Relaxed structures: MgCu2SnS4

In MgCu2SnS4, every Cu atom was replaced by Li, Ag or Au. Each began in the structure of MgCu2SnS4, and the atoms and the lattice relaxed within its symmetry.

MgCu2SnS4 (I-42m), relaxed in r2SCAN (VASP):
{"group": "I-42m", "cell": {"a": 5.518, "c": 10.81}, "sites": [["Cu", "4d", 0, 0.5, 0.25], ["Mg", "2a", 0, 0, 0], ["S", "8i", 0.2486, 0.2486, 0.6357], ["Sn", "2b", 0, 0, 0.5]]}

MgCu2SnS4 (I-42m), relaxed in PBEsol (VASP):
{"group": "I-42m", "cell": {"a": 5.494, "c": 10.734}, "sites": [["Cu", "4d", 0, 0.5, 0.25], ["Mg", "2a", 0, 0, 0], ["S", "8i", 0.2489, 0.2489, 0.6381], ["Sn", "2b", 0, 0, 0.5]]}

MgCu2SnS4 (I-42m), relaxed in WC (SIESTA):
{"group": "I-42m", "cell": {"a": 5.543, "c": 10.762}, "sites": [["Cu", "4d", 0, 0.5, 0.25], ["Mg", "2a", 0, 0, 0], ["S", "8i", 0.2496, 0.2496, 0.6388], ["Sn", "2b", 0, 0, 0.5]]}

MgLi2SnS4 (I-42m), relaxed in WC (SIESTA):
{"group": "I-42m", "cell": {"a": 5.593, "c": 11.346}, "sites": [["Li", "4d", 0, 0.5, 0.25], ["Mg", "2a", 0, 0, 0], ["S", "8i", 0.2466, 0.2466, 0.6285], ["Sn", "2b", 0, 0, 0.5]]}

MgAg2SnS4 (I-42m), relaxed in PBEsol (VASP):
{"group": "I-42m", "cell": {"a": 5.656, "c": 11.613}, "sites": [["Ag", "4d", 0, 0.5, 0.25], ["Mg", "2a", 0, 0, 0], ["S", "8i", 0.2466, 0.2466, 0.6213], ["Sn", "2b", 0, 0, 0.5]]}

MgAg2SnS4 (I-42m), relaxed in WC (SIESTA):
{"group": "I-42m", "cell": {"a": 5.684, "c": 11.751}, "sites": [["Ag", "4d", 0, 0.5, 0.25], ["Mg", "2a", 0, 0, 0], ["S", "8i", 0.2474, 0.2474, 0.6219], ["Sn", "2b", 0, 0, 0.5]]}

MgAu2SnS4 (I-42m), unstable to distortion according to a learned potential, relaxed in PBEsol (VASP):
{"group": "I-42m", "cell": {"a": 5.716, "c": 11.255}, "sites": [["Au", "4d", 0, 0.5, 0.25], ["Mg", "2a", 0, 0, 0], ["S", "8i", 0.2476, 0.2476, 0.6248], ["Sn", "2b", 0, 0, 0.5]]}

MgAu2SnS4 (I-42m), unstable to distortion according to a learned potential, relaxed in WC (SIESTA):
{"group": "I-42m", "cell": {"a": 5.758, "c": 11.363}, "sites": [["Au", "4d", 0, 0.5, 0.25], ["Mg", "2a", 0, 0, 0], ["S", "8i", 0.2483, 0.2483, 0.6247], ["Sn", "2b", 0, 0, 0.5]]}
